Relaxed structures: MnIr4

In MnIr4, a fraction x of the Mn atoms was replaced by Ti. Every composition used one cell of 10 atoms with 2 of these sites, and the atoms and the lattice relaxed.

TiMnIr8 (P4/m), spin-polarized, relaxed in PBEsol:
{"group": "P4/m", "cell": {"a": 6.018, "c": 3.83}, "sites": [["Ir", "4j", 0.1999, 0.3984, 0], ["Ir", "4k", 0.103, 0.6988, 0.5], ["Mn", "1d", 0.5, 0.5, 0.5], ["Ti", "1a", 0, 0, 0]]}

TiMnIr8 (P4/m), spin-polarized, relaxed in HSE06:
{"group": "P4/m", "cell": {"a": 6.047, "c": 3.865}, "sites": [["Ir", "4j", 0.1911, 0.396, 0], ["Ir", "4k", 0.099, 0.6999, 0.5], ["Mn", "1d", 0.5, 0.5, 0.5], ["Ti", "1a", 0, 0, 0]]}

TiIr4 (I4/m), relaxed in r2SCAN:
{"group": "I4/m", "cell": {"a": 6.081, "c": 3.883}, "sites": [["Ir", "8h", 0.1019, 0.3043, 0.5], ["Ti", "2a", 0, 0, 0]]}

TiIr4 (I4/m), relaxed in PBEsol:
{"group": "I4/m", "cell": {"a": 6.055, "c": 3.862}, "sites": [["Ir", "8h", 0.1016, 0.3033, 0.5], ["Ti", "2a", 0, 0, 0]]}

TiIr4 (I4/m), relaxed in HSE06:
{"group": "I4/m", "cell": {"a": 6.054, "c": 3.867}, "sites": [["Ir", "8h", 0.1019, 0.3054, 0.5], ["Ti", "2a", 0, 0, 0]]}
